Relaxed surfaces of InGaS3 (Pnnm)

Miller indices refer to the conventional cell with roughly a = 6.2 Å, b = 19.2 Å, c = 3.8 Å. A slab's termination, or an adsorbate's site, needn't be the most stable one. Unless it was free, the lattice is the bulk crystal's, which may come from another functional.

A (010) slab (8 Ga, 8 In and 24 S atoms), relaxed in r2SCAN+rVV10 with the first 20 atoms held:
40
Lattice="3.7603 0 0 0 6.1611 0 0 0 50.3698" pbc="T T F"
S 0 1.622 16.805
S 1.88 4.764 17.536
Ga 1.88 2.545 17.776
In 0 5.964 18.759
S 1.88 1.399 19.802
S 0 4.479 20.932
In 1.88 2.883 21.976
Ga 0 5.625 22.959
S 0 1.684 23.198
S 1.88 4.702 23.93
S 1.88 1.459 26.44
S 0 4.477 27.171
Ga 0 0.536 27.411
In 1.88 3.278 28.394
S 0 1.682 29.437
S 1.88 4.763 30.567
In 0 0.197 31.611
Ga 1.88 3.617 32.594
S 1.88 1.397 32.833
S 0 4.539 33.565
S 1.88 1.446 7.174
S 0 4.469 7.892
Ga 0 0.526 8.144
In 1.88 3.268 9.12
S 0 1.675 10.169
S 1.88 4.753 11.294
In 0 0.188 12.34
Ga 1.88 3.605 13.32
S 1.88 1.386 13.565
S 0 4.529 14.29
S 0 1.632 36.08
S 1.88 4.775 36.805
Ga 1.88 2.556 37.05
In 0 5.973 38.03
S 1.88 1.408 39.076
S 0 4.486 40.201
In 1.88 2.894 41.25
Ga 0 5.636 42.226
S 0 1.693 42.477
S 1.88 4.715 43.196
